Relaxed structures from a DFT study of the reaction Si-CH3 + H2S → Si-SH + CH4 of one molecule with one Si-CH3 bond in hydrogenated amorphous silicon carbonitride (SiCN:H) with 39% H (modelled as Si36N22C28H54)

They can include metastable forms, forms that only their symmetry keeps from distorting, and reference structures, such as a clean host or a free molecule. Many lattices were held, and may come from another functional. Learned potentials proposed many of the starting structures, and made any amorphous part.

A cell of the film with the gas or its products, at a minimum along the reaction's path (28 C, 56 H, 22 N, 1 S and 36 Si atoms), relaxed in r2SCAN+rVV10:
143
Lattice="11.5256 -0.1591 -0.205 -0.1579 11.5632 0.3042 -0.2046 0.3051 11.4798" pbc="T T T"
H 10.514 9.087 0.118
H -0.025 3.612 0.177
C 5.863 3.882 0.177
H 8.442 5.029 0.181
C 5.539 7.641 0.243
Si 5.952 2.032 0.27
H 8.161 1.209 0.407
H 4.84 4.209 0.412
H 1.503 6.66 0.478
H 5.332 6.619 0.596
Si 10.758 5.652 0.683
H 6.53 4.364 0.901
C 11.448 3.914 0.968
N 2.241 2.153 1.431
H 10.648 3.372 1.499
N 5.717 10.419 1.476
H 2.562 4.693 1.649
N 1.26 9.489 1.608
Si 2.959 9.747 1.596
Si 5.632 8.694 1.83
N 5.64 1.536 1.876
Si 1.533 3.685 2.043
H 9.012 6.176 1.977
H 7.879 8.42 1.97
H 10.043 9.087 2.015
N 10.019 6.268 2.123
H 3.615 7.429 2.188
H 5.004 2.239 2.256
H 1.493 6.419 2.548
N 3.364 11.229 2.474
C 3.907 8.416 2.598
Si 5.101 11.48 2.649
H 0.039 0.58 2.749
Si 2.498 0.951 2.705
H 7.596 5.447 2.736
N 7.118 8.396 2.651
H 4.68 4.901 2.973
C 10.475 8.997 3.018
H 6.727 2.831 3.177
Si 0.64 9.813 3.213
C 0.901 0.117 3.254
H 8.314 1.038 3.317
H 9.062 3.591 3.55
Si 10.287 7.212 3.54
H 9.878 9.637 3.662
Si 1.51 5.906 3.937
N 3.351 1.829 3.987
C 1.235 4.018 3.984
C 6.277 2.957 4.161
Si 7.929 5.606 4.18
H 0.736 0.261 4.333
Si 5.283 4.515 4.28
Si 3.16 8.294 4.337
Si 7.621 8.63 4.283
Si 7.664 0.211 4.372
N 1.497 8.849 4.39
C 5.677 11.4 4.371
Si 5.037 1.527 4.528
C 9.066 4.048 4.557
C 8.758 7.204 4.584
N 2.879 6.579 4.763
N 8.229 10.214 4.752
Si 11.013 4.466 4.864
N 6.351 5.727 4.903
C 0.001 6.5 4.862
Si 2.572 3.071 5.047
N 6.219 8.473 5.233
H 9.091 10.161 5.301
Si 7.685 2.961 5.441
C 4.042 4.155 5.587
H 9.087 7.134 5.631
Si 5.435 9.969 5.613
N 7.787 1.219 5.849
Si 0.783 7.995 5.752
C 3.767 9.301 5.801
H 3.003 10.071 5.871
Si 6.058 6.978 6.066
H 11.351 3.946 6.205
Si 3.382 5.714 6.222
H 2.354 11.493 6.197
C 4.893 1.48 6.31
S 10.766 9.068 6.479
Si 3.194 0.84 6.841
H 1.004 2.021 6.791
C 2.054 2.344 6.78
Si 6.465 0.784 6.949
Si 5.065 3.251 6.873
N 4.54 6.806 6.873
C 6.905 3.732 6.972
H 7.038 4.811 7.004
H 7.126 6.909 7.101
N 1.878 7.884 7.141
H 0.159 10.118 7.101
H 10.923 6.028 7.18
Si 3.603 8.218 7.295
C 6.084 10.533 7.258
N 2.336 5.129 7.489
H 6.982 9.956 7.522
H 9.442 5.269 7.809
H 7.3 3.329 7.906
H 1.339 7.761 7.996
H 1.871 5.81 8.075
C 10.355 5.806 8.081
Si 2.557 3.543 8.186
N 4.25 3.185 8.406
N 6.351 1.397 8.586
H 10.091 6.733 8.589
H 10.958 5.171 8.736
Si 4.929 10.381 8.698
H 8.977 11.189 8.75
N 4.159 8.808 8.837
C 3.466 11.639 8.776
H 9.581 1.202 9.129
Si 4.649 1.622 9.065
C 9.052 0.263 9.333
H 0.974 8.981 9.349
H -0.138 10.323 9.527
Si 7.282 0.589 9.793
C 1.996 3.516 10.015
C 0.746 9.849 9.972
H 0.899 3.493 10.095
Si 2.211 11.002 10.126
H 9.208 5.042 10.23
C 6.021 10.659 10.2
H 2.306 4.519 10.36
H 0.307 6.996 10.523
H 9.404 11.311 10.462
N 1.654 0.776 10.639
H 8.713 6.692 10.635
H 2.904 7.359 10.574
Si 3.908 8.456 10.558
H 6.482 9.749 10.587
H 5.903 4.55 10.653
H 0.651 0.752 10.788
C 4.379 1.476 10.87
C 9.057 5.739 11.056
N 7.223 1.615 11.189
Si 2.55 2.113 11.223
H 6.303 7.873 11.212
C 3.299 10.06 11.301
Si 4.767 11.17 11.45
C 0.306 7.259 11.593
Si 0.215 9.146 11.684

A cell of the film after the reaction, with the volatile product taken out (27 C, 52 H, 22 N, 1 S and 36 Si atoms), relaxed in r2SCAN+rVV10:
138
Lattice="11.5256 -0.1591 -0.205 -0.1579 11.5632 0.3042 -0.2046 0.3051 11.4798" pbc="T T T"
H 10.511 9.041 0.128
H -0.039 3.581 0.207
C 5.919 3.877 0.167
C 5.52 7.64 0.25
Si 5.964 2.026 0.276
H 8.159 1.171 0.42
H 4.936 4.243 0.492
H 1.577 6.707 0.543
Si 10.81 5.671 0.645
H 5.309 6.618 0.602
H 6.673 4.35 0.808
C 11.45 3.922 0.978
N 2.232 2.153 1.447
H 10.636 3.424 1.53
N 5.702 10.416 1.483
N 1.248 9.511 1.62
Si 2.948 9.756 1.606
H 2.562 4.686 1.694
Si 5.611 8.692 1.836
N 5.642 1.536 1.882
H 9.002 6.149 1.91
H 7.856 8.4 1.968
H 10.015 9.122 2.024
Si 1.524 3.68 2.067
N 10.005 6.283 2.055
H 3.589 7.434 2.193
H 5.007 2.241 2.259
N 3.357 11.234 2.485
H 1.484 6.403 2.558
C 3.884 8.417 2.607
Si 2.487 0.952 2.721
H 7.581 5.424 2.723
N 7.097 8.394 2.652
Si 5.094 11.482 2.656
H 0.028 0.588 2.772
H 4.659 4.891 2.978
C 10.459 8.998 3.017
H 6.712 2.828 3.184
Si 0.623 9.817 3.224
C 0.889 0.119 3.273
H 8.303 1.032 3.321
Si 10.265 7.203 3.501
H 9.055 3.581 3.553
H 9.871 9.621 3.688
Si 1.491 5.896 3.949
N 3.338 1.826 4.003
C 1.217 4.01 4.013
C 6.262 2.954 4.168
Si 7.907 5.596 4.167
Si 5.266 4.509 4.285
Si 3.134 8.294 4.347
Si 7.606 8.625 4.281
Si 7.654 0.207 4.378
H 0.73 0.263 4.353
N 1.468 8.848 4.406
C 5.666 11.399 4.378
Si 5.025 1.525 4.539
C 9.049 4.045 4.557
C 8.741 7.192 4.556
C -0.029 6.497 4.847
N 2.856 6.578 4.774
N 8.218 10.207 4.756
Si 10.983 4.478 4.889
N 6.333 5.725 4.898
Si 2.559 3.069 5.065
N 6.206 8.471 5.235
H 9.067 10.146 5.323
Si 7.672 2.959 5.445
C 4.03 4.155 5.597
H 9.088 7.113 5.596
Si 5.423 9.966 5.617
Si 0.751 7.976 5.759
C 3.752 9.302 5.803
N 7.777 1.217 5.854
H 2.989 10.075 5.875
Si 6.045 6.974 6.065
Si 3.368 5.714 6.231
H 2.342 11.495 6.214
C 4.884 1.481 6.321
H 11.296 4.013 6.261
S 10.7 8.962 6.532
H 0.995 2.025 6.814
C 2.046 2.347 6.8
Si 3.185 0.842 6.855
Si 5.059 3.253 6.881
N 4.527 6.809 6.875
Si 6.457 0.782 6.956
C 6.898 3.732 6.976
H 7.039 4.81 7.007
H 7.116 6.902 7.095
N 1.86 7.881 7.143
H 0.058 9.999 7.244
Si 3.586 8.219 7.297
C 6.071 10.531 7.263
N 2.329 5.131 7.506
H 6.967 9.951 7.527
H 7.295 3.329 7.909
H 1.327 7.759 8.002
H 1.884 5.817 8.101
Si 2.556 3.547 8.204
N 4.25 3.187 8.417
N 6.348 1.393 8.595
Si 4.917 10.38 8.703
H 8.962 11.165 8.747
N 4.141 8.811 8.839
C 3.461 11.643 8.788
H 9.581 1.172 9.132
Si 4.647 1.624 9.074
C 9.044 0.237 9.332
H 0.933 9.011 9.344
H -0.158 10.367 9.561
Si 7.277 0.574 9.796
H 9.669 5.424 9.884
C 2.007 3.532 10.037
C 0.728 9.875 9.981
H 0.911 3.536 10.125
Si 2.204 11.013 10.135
C 6.008 10.652 10.206
H 2.345 4.528 10.376
H 0.436 6.997 10.548
H 9.392 11.278 10.459
N 1.652 0.789 10.649
H 5.869 4.516 10.614
H 8.778 6.762 10.623
H 2.898 7.358 10.566
Si 3.894 8.459 10.559
H 6.466 9.741 10.593
H 0.651 0.763 10.808
C 9.262 5.799 10.832
C 4.378 1.481 10.881
H 8.484 5.092 11.146
N 7.229 1.594 11.197
Si 2.55 2.122 11.238
H 6.286 7.87 11.223
C 3.285 10.062 11.309
Si 4.758 11.17 11.456
C 0.39 7.274 11.614
Si 0.224 9.152 11.692

A cell of the film after the reaction, with the volatile product taken out (27 C, 52 H, 22 N, 1 S and 36 Si atoms), relaxed in r2SCAN+rVV10:
138
Lattice="11.5256 -0.1591 -0.205 -0.1579 11.5632 0.3042 -0.2046 0.3051 11.4798" pbc="T T T"
H 10.519 9.065 0.131
H -0.03 3.609 0.205
C 5.928 3.903 0.173
Si 5.972 2.051 0.28
C 5.528 7.666 0.253
H 8.168 1.197 0.423
H 4.938 4.267 0.481
H 1.589 6.733 0.545
Si 10.82 5.699 0.647
H 5.317 6.644 0.605
H 6.668 4.373 0.831
C -0.071 4.107 1.183
N 2.239 2.179 1.449
H 10.639 3.448 1.526
N 5.71 10.442 1.486
N 1.256 9.537 1.623
Si 2.956 9.782 1.609
H 2.567 4.713 1.694
Si 5.619 8.719 1.84
N 5.65 1.562 1.885
H 9.013 6.163 1.92
H 7.864 8.418 1.971
H 10.02 9.151 2.031
Si 1.529 3.706 2.068
N 10.015 6.308 2.059
H 3.597 7.46 2.197
H 5.014 2.266 2.261
N 3.365 11.261 2.487
H 1.49 6.43 2.561
C 3.892 8.444 2.611
Si 2.495 0.978 2.723
H 7.588 5.453 2.726
N 7.105 8.419 2.655
Si 5.102 11.508 2.659
H 0.036 0.614 2.774
H 4.668 4.917 2.98
C 10.468 9.024 3.022
H 6.72 2.854 3.187
Si 0.631 9.844 3.228
C 0.898 0.146 3.276
H 8.31 1.058 3.323
Si 10.274 7.228 3.504
H 9.064 3.608 3.557
H 9.883 9.643 3.698
N 3.346 1.853 4.005
C 1.224 4.036 4.015
Si 1.499 5.923 3.952
C 6.271 2.98 4.171
Si 7.915 5.623 4.171
Si 5.274 4.536 4.287
Si 7.615 8.651 4.284
Si 7.663 0.233 4.381
H 0.738 0.29 4.356
Si 3.141 8.32 4.35
N 1.475 8.875 4.411
C 5.675 11.425 4.381
Si 5.034 1.551 4.541
C 9.058 4.071 4.561
C 8.75 7.218 4.559
N 2.863 6.604 4.778
N 8.226 10.233 4.76
Si 10.991 4.504 4.894
N 6.342 5.752 4.901
C -0.021 6.523 4.851
Si 2.567 3.095 5.067
N 6.215 8.497 5.239
H 9.074 10.173 5.329
Si 7.68 2.985 5.448
C 4.038 4.181 5.599
H 9.096 7.139 5.598
Si 5.431 9.992 5.62
Si 0.759 8.002 5.764
C 3.76 9.328 5.807
N 7.785 1.243 5.857
H 2.998 10.101 5.879
Si 6.053 7.001 6.068
Si 3.377 5.74 6.234
H 2.351 11.521 6.217
C 4.892 1.507 6.324
H 11.305 4.038 6.265
S 10.705 8.982 6.538
H 1.004 2.051 6.817
C 2.054 2.373 6.802
Si 3.193 0.868 6.857
Si 5.067 3.279 6.883
N 4.536 6.835 6.878
Si 6.465 0.809 6.959
C 6.906 3.758 6.979
H 7.047 4.836 7.01
H 7.124 6.928 7.099
N 1.868 7.907 7.148
Si 3.595 8.245 7.301
H 0.062 10.016 7.257
C 6.08 10.557 7.266
N 2.337 5.157 7.508
H 6.975 9.977 7.53
H 7.303 3.355 7.911
H 1.336 7.784 8.006
H 1.893 5.843 8.105
Si 2.564 3.573 8.206
N 4.258 3.213 8.42
N 6.357 1.419 8.598
Si 4.925 10.407 8.706
H 8.97 11.195 8.746
N 4.151 8.837 8.842
C 3.469 11.67 8.791
H 9.592 1.196 9.142
Si 4.655 1.651 9.077
C 9.052 0.262 9.336
H 0.937 9.039 9.345
H -0.149 10.399 9.565
Si 7.286 0.6 9.8
H 9.672 5.412 9.902
C 2.016 3.558 10.039
C 0.736 9.903 9.983
H 0.92 3.566 10.127
Si 2.213 11.039 10.138
C 6.016 10.678 10.209
H 2.357 4.554 10.378
H 9.396 11.295 10.46
H 5.897 4.545 10.625
H 8.853 6.826 10.574
H 0.445 7.022 10.552
H 2.907 7.383 10.57
Si 3.902 8.485 10.563
H 6.474 9.767 10.596
N 1.66 0.815 10.651
H 0.659 0.788 10.812
C 9.276 5.846 10.828
C 4.386 1.507 10.884
N 7.237 1.619 11.201
Si 2.558 2.148 11.241
H 8.455 5.2 11.159
H 6.295 7.896 11.227
C 3.293 10.088 11.312
Si 4.766 11.196 11.459
C 0.402 7.301 11.618
Si 0.233 9.179 11.695

A cell of the film after the gas was taken out (28 C, 54 H, 22 N and 36 Si atoms), relaxed in r2SCAN+rVV10:
140
Lattice="11.5256 -0.1591 -0.205 -0.1579 11.5632 0.3042 -0.2046 0.3051 11.4798" pbc="T T T"
C 5.925 3.708 0.239
C 0.591 6.824 0.194
Si 5.965 1.856 0.34
H -0.043 3.396 0.266
C 5.474 7.458 0.275
Si 0.402 8.701 0.282
H 10.487 8.887 0.258
H 8.158 0.996 0.481
H 4.938 4.073 0.557
H 5.256 6.437 0.624
H 1.569 6.574 0.619
Si 10.815 5.506 0.675
H 6.672 4.177 0.89
C 11.445 3.757 1.027
N 2.229 1.998 1.508
H 10.627 3.271 1.585
N 5.689 10.232 1.553
N 1.244 9.363 1.671
Si 2.943 9.598 1.657
H 2.553 4.533 1.757
N 5.648 1.361 1.944
Si 5.58 8.496 1.866
H 7.749 7.752 2.012
Si 1.517 3.524 2.13
H 9.047 5.765 2.058
N 10.007 6.116 2.084
H 3.544 7.271 2.24
H 5.02 2.069 2.326
H 9.768 9.137 2.477
N 3.347 11.076 2.54
H 1.463 6.241 2.631
N 7.044 8.098 2.662
C 3.856 8.25 2.654
Si 5.083 11.31 2.718
H 0.028 0.421 2.81
Si 2.482 0.797 2.779
H 7.586 5.23 2.783
H 4.65 4.734 3.039
H 6.699 2.675 3.246
C 10.516 8.799 3.201
Si 0.651 9.652 3.276
H 8.277 0.904 3.387
H 9.055 3.409 3.624
Si 10.29 6.984 3.55
C 0.726 11.519 3.629
Si 1.486 5.736 4.024
N 3.324 1.672 4.066
C 1.21 3.847 4.075
C 6.25 2.801 4.23
Si 7.9 5.423 4.231
H 10.254 9.186 4.187
H 9.121 10.261 4.16
Si 5.255 4.359 4.348
Si 7.605 8.454 4.253
H 0.718 0.107 4.403
Si 7.609 0.062 4.417
Si 3.116 8.122 4.402
C 5.63 11.253 4.45
N 1.46 8.686 4.478
Si 5.004 1.375 4.606
C 9.047 3.875 4.627
C 8.739 7.021 4.563
N 8.217 10.076 4.579
N 2.87 6.406 4.82
C -0.025 6.322 4.933
Si 10.989 4.31 4.964
N 6.328 5.579 4.951
Si 2.55 2.916 5.13
N 6.262 8.358 5.295
Si 7.663 2.794 5.506
H 9.091 6.997 5.603
C 4.026 3.998 5.663
Si 5.408 9.814 5.674
C 3.749 9.137 5.848
N 7.757 1.048 5.908
Si 0.693 7.865 5.857
H 2.993 9.917 5.911
Si 6.061 6.843 6.109
H 9.99 8.979 6.053
H 11.295 3.825 6.331
Si 3.375 5.565 6.289
H 2.343 11.339 6.273
C 4.872 1.328 6.388
C 10.929 8.735 6.549
Si 3.174 0.688 6.919
H 0.989 1.876 6.886
C 2.04 2.195 6.867
Si 5.054 3.098 6.947
N 4.541 6.67 6.915
Si 6.443 0.625 7.018
C 6.893 3.573 7.037
H 7.033 4.652 7.057
H 7.132 6.758 7.138
H -0.115 9.835 7.053
N 1.861 7.712 7.202
Si 3.576 8.065 7.344
C 6.058 10.376 7.321
H 10.661 8.211 7.478
N 2.345 4.982 7.573
H 6.953 9.795 7.584
H 7.293 3.176 7.971
H 1.357 7.6 8.08
H 1.889 5.667 8.16
Si 2.558 3.396 8.269
N 4.25 3.031 8.486
N 6.342 1.233 8.658
H 8.95 11.098 8.733
Si 4.904 10.224 8.763
N 4.126 8.658 8.886
C 3.45 11.489 8.851
Si 4.641 1.465 9.138
H 9.588 1.018 9.273
H 0.912 8.868 9.406
H -0.172 10.232 9.606
C 8.877 11.641 9.682
Si 7.272 0.408 9.855
H 9.688 5.22 9.92
C 0.699 9.728 10.046
C 2.011 3.381 10.102
H 0.915 3.393 10.193
Si 2.187 10.86 10.195
C 6.001 10.486 10.265
H 2.356 4.374 10.442
H 9.366 11.032 10.454
H 8.838 6.614 10.604
H 0.458 6.854 10.608
H 2.847 7.214 10.591
Si 3.859 8.3 10.597
H 6.459 9.574 10.649
N 1.644 0.638 10.711
H 5.884 4.352 10.69
C 9.28 5.64 10.848
H 0.642 0.619 10.868
C 4.376 1.318 10.946
H 8.47 4.975 11.169
H 6.239 7.686 11.245
N 7.227 1.422 11.259
Si 2.548 1.966 11.301
C 3.273 9.906 11.36
Si 4.753 11.001 11.519

A cell of the film with the gas or its products, at a minimum along the reaction's path (28 C, 56 H, 22 N, 1 S and 36 Si atoms), relaxed in r2SCAN+rVV10:
143
Lattice="11.5693 0.2679 -0.4327 0.2692 11.4984 0.0281 -0.4302 0.0328 11.6362" pbc="T T T"
C 7.92 11.063 0.054
H 8.309 3.382 0.209
Si 8.866 0.976 0.255
N 5.011 2.981 0.338
S 8.977 6.412 0.342
C 5.43 6.896 0.295
H 10.216 5.879 0.382
H 0.447 3.452 0.511
H 0.605 5.346 0.641
H 3.611 9.732 0.648
C 0.232 2.408 0.722
H 11.461 8.453 0.674
C 8.062 2.584 0.928
Si 3.466 3.669 0.895
Si 3.724 6.785 1.027
H 4.833 10.813 1.02
Si 1.815 1.501 1.135
H 11.068 2.697 1.094
H 6.176 6.882 1.098
C 0.78 8.83 1.071
Si 0.4 10.661 1.139
C 5.101 0.248 1.183
H 8.524 5.578 1.292
C 10.218 0.283 1.496
Si 6.326 3.067 1.502
H 10.759 1.177 1.834
H 8.637 2.843 1.837
Si 7.029 11.014 1.757
N 1.835 11.412 1.788
H 6.485 4.501 1.883
C 3.409 5.189 1.91
C 2.952 2.397 2.218
H 4.109 8.907 2.256
H 11.597 6.866 2.396
C 3.513 8.005 2.443
H 4.326 5.041 2.509
Si 4.359 1.234 2.551
Si 1.7 8.422 2.657
N 6.326 9.765 2.793
N 7.838 0.351 2.907
N 5.767 2.201 2.923
H 6.917 8.972 3.05
H 9.681 9.757 3.241
Si 9.733 11.244 3.17
C 0.958 6.87 3.338
Si 2.161 5.454 3.378
Si 2.164 11.304 3.468
H 5.677 6.724 3.614
N 1.504 9.75 3.767
Si 6.923 1.411 3.941
Si 2.133 2.628 3.856
N 1.185 4.079 3.856
C 3.967 11.556 3.885
Si 4.343 7.29 3.991
N 1.086 1.233 4.085
H 7.337 3.59 4.246
Si 5.391 10.348 4.191
H 0.705 7.004 4.399
N 7.772 2.738 4.601
H 10.807 5.686 4.624
N 3.384 5.883 4.599
H 1.205 9.469 4.687
N 10.588 11.693 4.738
N 10.546 3.053 4.863
H 5.494 4.382 4.927
C 5.959 0.349 5.112
C 4.795 8.77 5.121
Si 0.026 4.183 5.194
H 9.595 8.606 5.207
Si -0.147 1.282 5.281
Si 4.21 1.032 5.415
C 3.273 2.742 5.391
Si 4.11 4.502 5.452
H 8.624 5.561 5.503
Si 9.003 3.098 5.739
H 3.917 9.068 5.714
H 5.559 8.431 5.838
H 8.397 9.725 5.879
H 6.562 0.188 6.014
C 9.389 9.286 6.041
H 1.587 10.106 6.178
Si 10.711 10.597 6.178
C 8.712 4.844 6.327
H 0.851 8.485 6.266
N 0.985 4.182 6.642
N 0.785 1.415 6.75
C 0.849 9.49 6.712
Si 1.952 2.746 6.826
H 1.55 5.026 6.759
N 3.864 0.255 6.905
H 7.774 4.872 6.895
H 9.513 5.188 6.991
H 9.352 8.689 6.958
H 4.563 10.829 6.966
N 8.576 2.062 7.123
N 4.116 4.907 7.131
H 7.611 2.395 7.261
H 4.235 5.88 7.395
H 5.548 2.869 7.927
H 7.237 10.966 7.91
C 10.685 11.469 7.866
Si 0.383 0.806 8.303
Si 4.368 3.697 8.34
H 2.944 8.616 8.26
Si 8.86 0.889 8.369
C 2.864 2.583 8.438
Si 1.723 9.472 8.361
Si 3.347 0.748 8.454
H 0.609 5.902 8.706
N 7.805 11.296 8.685
C 2.104 11.232 8.847
H 11.093 4.957 8.966
H 9.336 8.566 9.165
H 5.629 1.081 9.278
H 10.855 6.691 9.316
Si 10.961 10.321 9.389
N 0.237 2.134 9.482
H 4.697 4.37 9.612
C 0.034 5.638 9.598
N 0.673 8.85 9.627
C 4.721 0.671 9.728
H 6.715 9.236 9.808
C 9.463 9.339 9.938
H 8.569 2.626 10.036
Si 1.834 2.66 10.007
H 5.218 11.11 9.954
C 9.046 1.637 10.126
Si 7.828 10.196 10.068
Si 10.847 1.797 10.393
H 3.63 9.425 10.594
Si 1.961 11.232 10.677
H 9.723 8.806 10.857
C 0.1 11.254 11.042
N 2.053 4.036 11.074
Si 1.105 5.491 11.1
C 2.363 1.344 11.212
Si 1.42 8.484 11.19
H 6.667 11.651 11.216
H 5.202 6.088 11.258
C 2.809 9.692 11.27
Si 4.2 1.364 11.39
N 2.062 6.896 11.394
H 5.137 7.858 11.369

A cell of the film with the gas or its products, at a minimum along the reaction's path (28 C, 56 H, 22 N, 1 S and 36 Si atoms), relaxed in r2SCAN+rVV10:
143
Lattice="11.5693 0.2679 -0.4327 0.2692 11.4984 0.0281 -0.4302 0.0328 11.6362" pbc="T T T"
Si 4.472 1.313 -0.136
C 7.767 11.063 0.158
H 8.169 3.395 0.35
C 5.212 6.871 0.33
Si 8.709 0.981 0.366
N 4.856 2.964 0.447
H 0.271 3.452 0.656
H 3.461 9.718 0.739
C 0.074 2.401 0.845
H 11.289 8.455 0.78
C 7.91 2.585 1.05
Si 3.32 3.654 1.018
H 0.573 5.256 1.02
Si 3.539 6.776 1.138
H 6.004 6.792 1.083
H 4.675 10.789 1.115
Si 1.659 1.497 1.244
H 10.908 2.674 1.213
C 0.604 8.836 1.184
Si 0.233 10.667 1.247
C 4.939 0.223 1.287
C 10.058 0.285 1.608
Si 6.17 3.052 1.617
Si 6.87 10.996 1.861
N 1.677 11.404 1.891
H 10.597 1.177 1.953
H 8.473 2.828 1.97
H 6.31 4.482 2.009
C 3.263 5.178 2.031
C 2.801 2.38 2.33
H 3.952 8.89 2.372
H 11.453 6.831 2.543
H 4.197 5.054 2.607
C 3.351 7.992 2.558
Si 4.201 1.205 2.658
Si 1.536 8.411 2.766
N 6.167 9.74 2.893
N 7.68 0.321 3.016
N 5.615 2.159 3.022
H 6.765 8.956 3.16
Si 9.58 11.236 3.28
H 9.549 9.747 3.352
Si 2.021 5.437 3.511
C 0.816 6.857 3.467
Si 2.001 11.287 3.572
H 5.518 6.705 3.711
N 1.333 9.739 3.872
Si 6.764 1.378 4.05
Si 1.974 2.607 3.96
N 1.036 4.063 3.973
C 3.806 11.523 3.987
Si 4.187 7.263 4.107
N 0.924 1.216 4.188
H 7.175 3.552 4.343
Si 5.231 10.318 4.293
H 0.575 7.009 4.53
H 5.28 4.263 4.616
N 7.613 2.704 4.704
N 3.248 5.847 4.739
H 10.673 5.69 4.756
H 1.051 9.457 4.798
N 10.423 11.699 4.847
Si 11.447 4.446 4.878
Si 11.264 1.551 4.954
N 10.387 3.054 4.963
C 5.796 0.315 5.219
C 4.642 8.743 5.231
H 9.443 8.62 5.319
Si 4.055 4.403 5.437
Si 4.046 0.989 5.518
C 3.125 2.704 5.48
H 8.429 5.542 5.504
Si 8.842 3.102 5.831
H 3.766 9.041 5.828
H 5.411 8.409 5.946
H 8.241 9.716 6.021
C 9.241 9.288 6.162
H 6.665 11.651 6.15
H 1.425 10.133 6.273
Si 10.551 10.61 6.289
C 8.515 4.861 6.358
H 0.703 8.504 6.397
N 0.833 4.164 6.757
C 0.695 9.52 6.82
N 0.635 1.425 6.851
Si 1.82 2.748 6.923
H 7.563 4.89 6.903
N 3.685 0.221 7.01
H 1.289 5.047 6.979
H 9.294 5.252 7.022
N 4.455 4.684 7.081
H 9.229 8.68 7.072
H 4.368 10.787 7.079
N 8.435 2.113 7.256
H 7.49 2.488 7.428
H 4.671 5.632 7.366
H 2.664 6.553 7.398
H 5.44 2.505 8.038
H 7.074 10.997 8.015
C 10.522 11.494 7.972
H 2.869 8.835 8.342
Si 0.214 0.842 8.409
Si 4.394 3.522 8.356
Si 8.701 0.913 8.479
C 2.751 2.597 8.53
C 2.518 6.399 8.47
Si 1.574 9.541 8.461
Si 3.185 0.74 8.557
H 2.407 5.337 8.687
H 1.618 6.906 8.802
N 7.647 11.32 8.791
H 3.379 6.785 9.019
C 1.921 11.284 8.965
H 10.981 4.54 9.172
H 9.186 8.578 9.245
H 5.482 0.956 9.41
S 10.982 5.877 9.415
Si 10.801 10.334 9.488
N 0.086 2.174 9.595
H 4.784 4.212 9.605
N 0.525 8.873 9.721
C 4.543 0.616 9.848
H 6.558 9.251 9.9
C 9.305 9.344 10.026
Si 1.706 2.672 10.112
H 4.97 11.048 10.107
C 8.892 1.653 10.239
H 8.415 2.642 10.155
Si 7.674 10.206 10.163
Si 10.693 1.811 10.507
H 3.442 9.408 10.678
Si 1.795 11.238 10.789
H 9.565 8.79 10.934
C -0.064 11.264 11.149
N 1.89 4.037 11.2
C 2.207 1.347 11.32
H 4.909 6.082 11.251
Si 1.234 8.488 11.299
H 6.508 11.645 11.323
Si 0.899 5.449 11.383
H 4.921 7.849 11.432
C 2.637 9.681 11.369
N 1.826 6.886 11.545
